Relaxed surfaces of MgHf2N3 (P-3m1)

Miller indices refer to the conventional cell with roughly a = 3.2 Å, c = 7.8 Å. A slab's termination, or an adsorbate's site, needn't be the most stable one. Unless it was free, the lattice is the bulk crystal's, which may come from another functional.

A (10-12) slab with H added as an adsorbate (HHf16Mg8N24), relaxed in RPBE with the first 24 atoms held:
49
Lattice="6.4291 0 0 0 9.6418 0 0 0 21.8755" pbc="T T F"
N 1.607 1.604 6.238
N 4.822 1.604 6.238
N 1.607 4.713 6.244
N 4.822 4.713 6.244
N 1.607 8.092 6.288
N 4.822 8.092 6.288
Hf 0 3.293 6.375
Hf 3.215 3.293 6.375
Mg 0 6.383 6.362
Mg 3.215 6.383 6.362
Hf 0 9.592 6.373
Hf 3.215 9.592 6.373
N 0 0.021 8.483
N 3.215 0.021 8.483
N 0 3.181 8.471
N 3.215 3.181 8.471
Mg 1.607 4.833 8.549
Mg 4.822 4.833 8.549
Hf 1.607 1.595 8.605
Hf 4.822 1.595 8.605
N 0 6.423 8.585
N 3.215 6.423 8.585
Hf 1.607 8.027 8.58
Hf 4.822 8.027 8.58
Hf 0.013 0.002 10.805
Hf 3.201 0.002 10.805
N 1.607 1.605 10.8
N 4.822 1.603 10.794
Mg 3.217 3.2 10.833
Mg 6.427 3.2 10.833
Hf 0.018 6.446 10.787
Hf 3.197 6.446 10.787
N 1.607 4.867 10.911
N 4.822 4.857 10.895
N 1.607 8.011 10.891
N 4.822 8.008 10.913
Mg 4.822 1.647 13.025
Mg 1.608 1.66 13.034
Hf 1.607 4.74 13.015
Hf 4.822 4.74 12.989
Hf 4.821 8.079 13.026
N 0.004 3.323 13.122
N 3.211 3.323 13.122
N 3.232 6.422 13.097
N 6.412 6.423 13.097
N 3.22 9.58 13.068
N 6.423 9.58 13.068
Hf 1.606 8.117 13.297
H 1.608 7.989 15.198

A (10-12) slab with H added as an adsorbate (HHf16Mg8N24), relaxed in RPBE with the first 24 atoms held:
49
Lattice="6.4291 0 0 0 9.6418 0 0 0 21.8755" pbc="T T F"
N 1.607 1.604 6.238
N 4.822 1.604 6.238
N 1.607 4.713 6.244
N 4.822 4.713 6.244
N 1.607 8.092 6.288
N 4.822 8.092 6.288
Hf 0 3.293 6.375
Hf 3.215 3.293 6.375
Mg 0 6.383 6.362
Mg 3.215 6.383 6.362
Hf 0 9.592 6.373
Hf 3.215 9.592 6.373
N 0 0.021 8.483
N 3.215 0.021 8.483
N 0 3.181 8.471
N 3.215 3.181 8.471
Mg 1.607 4.833 8.549
Mg 4.822 4.833 8.549
Hf 1.607 1.595 8.605
Hf 4.822 1.595 8.605
N 0 6.423 8.585
N 3.215 6.423 8.585
Hf 1.607 8.027 8.58
Hf 4.822 8.027 8.58
Hf 0 0.015 10.81
N 1.61 1.603 10.784
N 4.819 1.603 10.784
Mg 0 3.199 10.816
Mg 3.215 3.201 10.817
Hf 0 6.435 10.793
Hf 3.215 6.454 10.787
Hf 3.215 9.631 10.804
N 1.617 4.858 10.886
N 4.812 4.858 10.886
N 1.61 8.008 10.958
N 4.82 8.008 10.958
N 0 0.024 12.959
Mg 1.605 1.663 13.008
Mg 4.824 1.663 13.008
Hf 1.603 4.727 12.983
Hf 4.826 4.727 12.983
N 0 6.326 12.997
N 0 3.309 13.111
N 3.215 3.304 13.105
N 3.215 9.548 13.128
N 3.215 6.434 13.16
Hf 1.551 8.104 13.176
Hf 4.878 8.104 13.176
H 0 8.021 14.751
